Relaxed structures: Fm-3m TiN(100) on Pnma SrHfO3(010)

4 cells of TiN(100) on 1 of SrHfO3(010), with [01-1] along [001]; the film is strained by −3.5% and −3.8% in the plane and +1.4% along its normal. The learned potential PET-MAD placed the film on the substrate, for up to three pairs of terminations. DFT then relaxed up to 6 Å on each side of the interface, with the rest of the substrate held and the rest of the film rigid, and the same atoms of each slab alone.

The interface (10 Hf, 24 N, 30 O, 10 Sr and 24 Ti atoms), relaxed in r2SCAN+rVV10:
98
Lattice="5.7614 0 0 0 5.779 0 0 0 44.8" pbc="T T F"
O 3.241 2.734 6.71
O 5.402 5.622 6.71
Sr 2.999 0.218 6.85
Sr 5.648 3.11 6.854
O 1.177 1.712 8.472
O 1.706 4.602 8.473
Hf 0.015 0.022 8.706
Hf 2.866 2.91 8.706
O 4.068 1.192 8.993
O 4.577 4.08 8.994
O 0.386 0.096 10.789
Sr 5.743 2.741 10.805
O 2.497 2.986 10.789
Sr 2.902 5.629 10.804
O 4.139 1.263 12.529
O 4.503 4.152 12.529
Hf 0 0 12.82
Hf 2.881 2.889 12.82
O 1.258 1.627 13.111
O 1.622 4.516 13.111
Sr 2.851 0.141 14.857
O 3.273 2.81 14.857
Sr 0.03 3.031 14.857
O 5.369 5.7 14.857
O 1.258 1.627 16.602
O 1.622 4.516 16.602
Hf 0 0 16.893
Hf 2.881 2.889 16.893
O 4.139 1.263 17.184
O 4.503 4.152 17.184
O 0.393 0.079 18.93
Sr 5.731 2.748 18.93
O 2.488 2.969 18.93
Sr 2.91 5.638 18.93
O 4.104 1.229 20.712
O 4.539 4.119 20.712
Hf 2.865 2.881 20.958
Hf 0.017 5.771 20.958
O 1.199 1.688 21.244
O 1.683 4.578 21.243
O 3.192 2.842 22.997
O 5.453 5.731 22.997
Sr 2.894 0.074 23.083
Sr 5.751 2.964 23.083
O 1.44 1.463 24.941
O 1.445 4.353 24.941
Hf 5.753 0.019 25.018
Hf 2.893 2.909 25.018
O 4.324 1.46 25.158
O 4.322 4.349 25.158
N 0.006 0.015 27.211
N 2.88 2.905 27.211
N 2.879 0.016 27.344
Ti 1.443 1.46 27.314
Ti 4.324 1.46 27.289
N 0.007 2.905 27.344
Ti 4.323 4.349 27.289
Ti 1.443 4.35 27.314
Ti 0.002 0.015 29.324
Ti 2.884 2.904 29.324
N 1.443 1.46 29.422
N 4.323 1.46 29.427
N 1.443 4.349 29.423
N 4.324 4.349 29.427
Ti 2.886 0.015 29.484
Ti 0 2.904 29.484
N 0.004 0.015 31.562
N 2.884 0.015 31.609
Ti 1.443 1.46 31.561
Ti 4.324 1.46 31.563
N 0.003 2.905 31.609
N 2.883 2.904 31.562
Ti 1.444 4.349 31.561
Ti 4.324 4.349 31.563
Ti 0.003 0.015 33.746
Ti 2.884 0.015 33.746
N 1.444 1.459 33.717
N 4.325 1.459 33.717
Ti 0.003 2.905 33.746
Ti 2.884 2.905 33.746
N 1.444 4.348 33.717
N 4.325 4.348 33.717
Ti 1.441 1.458 35.849
Ti 4.322 1.458 35.849
Ti 1.441 4.348 35.849
Ti 4.322 4.348 35.849
N 0.002 0.014 35.871
N 2.883 0.014 35.871
N 0.002 2.903 35.871
N 2.883 2.903 35.871
Ti 0.003 0.013 37.887
Ti 2.883 0.013 37.887
Ti 0.003 2.903 37.887
Ti 2.883 2.903 37.887
N 1.443 1.46 38.111
N 4.324 1.46 38.111
N 1.443 4.349 38.111
N 4.324 4.349 38.111

The strained slab of Fm-3m TiN(100) alone (24 N and 24 Ti atoms), relaxed in r2SCAN+rVV10:
48
Lattice="5.7614 0 0 0 5.779 0 0 0 24" pbc="T T F"
N 0.005 0.011 6.566
N 2.886 0.011 6.566
N 0.005 2.9 6.566
N 2.886 2.9 6.566
Ti 1.446 1.456 6.769
Ti 4.327 1.456 6.769
Ti 1.446 4.345 6.769
Ti 4.327 4.345 6.769
Ti 0.006 0.011 8.813
Ti 2.886 0.011 8.813
N 1.446 1.456 8.765
N 4.327 1.456 8.765
Ti 0.006 2.901 8.813
Ti 2.886 2.901 8.813
N 1.446 4.345 8.765
N 4.327 4.345 8.765
Ti 1.446 1.456 10.874
Ti 4.327 1.456 10.874
Ti 1.446 4.345 10.874
Ti 4.327 4.345 10.874
N 0.006 0.011 10.952
N 2.887 0.011 10.952
N 0.006 2.901 10.952
N 2.887 2.901 10.952
Ti 0.005 0.012 13.087
Ti 2.886 0.012 13.087
N 1.447 1.455 13.057
N 4.327 1.455 13.057
Ti 0.005 2.901 13.087
Ti 2.886 2.901 13.087
N 1.447 4.345 13.057
N 4.327 4.345 13.057
N 0.005 0.01 15.211
N 2.885 0.01 15.211
Ti 1.443 1.455 15.19
Ti 4.324 1.455 15.19
N 0.005 2.899 15.211
N 2.885 2.899 15.211
Ti 1.443 4.344 15.19
Ti 4.324 4.344 15.19
Ti 0.005 0.01 17.227
Ti 2.886 0.01 17.227
Ti 0.005 2.899 17.227
Ti 2.886 2.899 17.227
N 1.446 1.456 17.451
N 4.326 1.456 17.451
N 1.446 4.346 17.451
N 4.326 4.346 17.451

The interface (10 Hf, 24 N, 30 O, 10 Sr and 24 Ti atoms), relaxed in r2SCAN+rVV10:
98
Lattice="5.7614 0 0 0 5.779 0 0 0 44.8" pbc="T T F"
O 4.234 1.351 6.584
O 4.414 4.239 6.577
Hf 5.706 0.008 6.833
Hf 2.937 2.899 6.833
O 1.383 1.493 7.015
O 1.503 4.384 7.015
Sr 2.836 0.076 8.647
Sr 0.044 2.965 8.644
O 3.25 2.837 8.773
O 5.396 5.722 8.772
O 1.238 1.646 10.513
O 1.643 4.537 10.516
Hf 2.87 2.878 10.818
Hf 0.008 5.767 10.819
O 4.139 1.263 11.097
O 4.503 4.152 11.097
O 0.393 0.079 12.842
Sr 5.731 2.748 12.842
O 2.488 2.969 12.842
Sr 2.91 5.638 12.842
O 4.139 1.263 14.587
O 4.503 4.152 14.587
Hf 0 0 14.879
Hf 2.881 2.889 14.879
O 1.258 1.627 15.17
O 1.622 4.516 15.17
Sr 2.851 0.141 16.915
O 3.273 2.81 16.915
Sr 0.03 3.031 16.915
O 5.369 5.7 16.915
O 1.258 1.627 18.66
O 1.622 4.516 18.66
Hf 0 0 18.952
Hf 2.881 2.889 18.952
O 4.139 1.263 19.243
O 4.503 4.152 19.243
O 0.365 0.076 20.988
Sr 5.744 2.748 20.97
O 2.516 2.965 20.988
Sr 2.898 5.638 20.97
O 4.098 1.224 22.811
O 4.545 4.113 22.811
Hf 0.02 0.018 23.054
Hf 2.861 2.908 23.055
O 1.195 1.694 23.217
O 1.688 4.584 23.216
Sr 2.943 0.193 24.86
Sr 5.696 3.08 24.86
O 3.094 2.75 25.094
O 5.554 5.639 25.095
N 1.454 1.248 27.316
Ti 2.902 2.712 27.287
N 1.436 4.138 27.317
Ti 5.748 5.602 27.282
N 4.317 1.249 27.388
N 4.335 4.138 27.387
Ti 0.013 2.68 27.675
Ti 2.877 5.569 27.675
N 2.884 2.696 29.517
N 0.006 5.585 29.517
Ti 1.448 1.249 29.59
Ti 4.322 1.249 29.594
N 0.005 2.692 29.611
Ti 1.442 4.139 29.592
Ti 4.329 4.139 29.593
N 2.885 5.581 29.611
N 1.445 1.25 31.735
N 4.325 1.25 31.738
Ti 0.005 2.694 31.678
Ti 2.885 2.695 31.7
N 1.445 4.139 31.735
N 4.326 4.139 31.738
Ti 0.004 5.585 31.7
Ti 2.885 5.584 31.678
Ti 1.445 1.25 33.881
Ti 4.326 1.25 33.881
N 0.005 2.694 33.851
N 2.886 2.694 33.851
Ti 1.445 4.14 33.881
Ti 4.326 4.14 33.881
N 0.005 5.583 33.851
N 2.886 5.583 33.851
N 1.444 1.248 36.005
N 4.325 1.248 36.005
Ti 0.002 2.693 35.984
Ti 2.883 2.693 35.984
N 1.444 4.138 36.005
N 4.325 4.138 36.005
Ti 0.002 5.583 35.984
Ti 2.883 5.583 35.984
Ti 1.444 1.248 38.021
Ti 4.325 1.248 38.021
Ti 1.444 4.138 38.021
Ti 4.325 4.138 38.021
N 0.004 2.695 38.245
N 2.885 2.695 38.245
N 0.004 5.584 38.245
N 2.885 5.584 38.245
